Relaxed crystal structures

Cs2LiAgF6 (P-3m1), relaxed in r2SCAN:
{"group": "P-3m1", "cell": {"a": 6.257, "c": 5.261}, "sites": [["Cs", "2d", "1/3", "2/3", 0.2274], ["Li", "1a", 0, 0, 0], ["Ag", "1b", 0, 0, 0.5], ["F", "6i", 0.1465, 0.8535, 0.7549]]}

Cs2AgHgF6 (I4/mmm), relaxed in r2SCAN:
{"group": "I4/mmm", "cell": {"a": 6.393, "c": 9.266}, "sites": [["Ag", "2a", 0, 0, 0], ["Hg", "2b", 0, 0, 0.5], ["Cs", "4d", 0, 0.5, 0.25], ["F", "4e", 0, 0, 0.2731], ["F", "8h", 0.2331, 0.2331, 0]]}

Cs2AgPbF6 (Fm-3m), relaxed in r2SCAN:
{"group": "Fm-3m", "cell": {"a": 9.216}, "sites": [["Cs", "8c", 0.25, 0.25, 0.25], ["Ag", "4a", 0, 0, 0], ["Pb", "4b", 0.5, 0.5, 0.5], ["F", "24e", 0.2496, 0, 0]]}

Cs2PbCuF6 (I4/mmm), relaxed in r2SCAN:
{"group": "I4/mmm", "cell": {"a": 6.205, "c": 9.532}, "sites": [["Cu", "2a", 0, 0, 0], ["Pb", "2b", 0, 0, 0.5], ["Cs", "4d", 0, 0.5, 0.25], ["F", "4e", 0, 0, 0.2488], ["F", "8h", 0.2202, 0.2202, 0]]}

Cs2HgPtF6 (Fm-3m), relaxed in r2SCAN:
{"group": "Fm-3m", "cell": {"a": 9.54}, "sites": [["Pt", "4a", 0, 0, 0], ["Hg", "4b", 0.5, 0.5, 0.5], ["Cs", "8c", 0.25, 0.25, 0.25], ["F", "24e", 0.205, 0, 0]]}

Cs2CdPdF6 (Fm-3m), relaxed in r2SCAN:
{"group": "Fm-3m", "cell": {"a": 8.865}, "sites": [["Pd", "4a", 0, 0, 0], ["Cd", "4b", 0.5, 0.5, 0.5], ["Cs", "8c", 0.25, 0.25, 0.25], ["F", "24e", 0.2478, 0, 0]]}

CsPdInF6 (F-43m), relaxed in r2SCAN:
{"group": "F-43m", "cell": {"a": 8.579}, "sites": [["Pd", "4a", 0, 0, 0], ["In", "4b", 0.5, 0.5, 0.5], ["Cs", "4c", 0.25, 0.25, 0.25], ["F", "24f", 0.2563, 0, 0]]}

Cs2HgPdF6 (I4/mmm), no spin, relaxed in r2SCAN:
{"group": "I4/mmm", "cell": {"a": 6.318, "c": 9.702}, "sites": [["Pd", "2a", 0, 0, 0], ["Hg", "2b", 0, 0, 0.5], ["Cs", "4d", 0, 0.5, 0.25], ["F", "4e", 0, 0, 0.2896], ["F", "8h", 0.2222, 0.2222, 0]]}

Cs2HgPdF6 (P4/mmm), relaxed in r2SCAN:
{"group": "P4/mmm", "cell": {"a": 6.349, "c": 4.464}, "sites": [["Pd", "1a", 0, 0, 0], ["Hg", "1c", 0.5, 0.5, 0], ["Cs", "2e", 0, 0.5, 0.5], ["F", "1b", 0, 0, 0.5], ["F", "1d", 0.5, 0.5, 0.5], ["F", "4j", 0.2415, 0.2415, 0]]}

Cs2HgPdF6 (P4/mmm), relaxed in r2SCAN:
{"group": "P4/mmm", "cell": {"a": 4.468, "c": 9.031}, "sites": [["Pd", "1a", 0, 0, 0], ["Hg", "1b", 0, 0, 0.5], ["Cs", "2h", 0.5, 0.5, 0.2407], ["F", "2f", 0, 0.5, 0], ["F", "2e", 0, 0.5, 0.5], ["F", "2g", 0, 0, 0.2372]]}
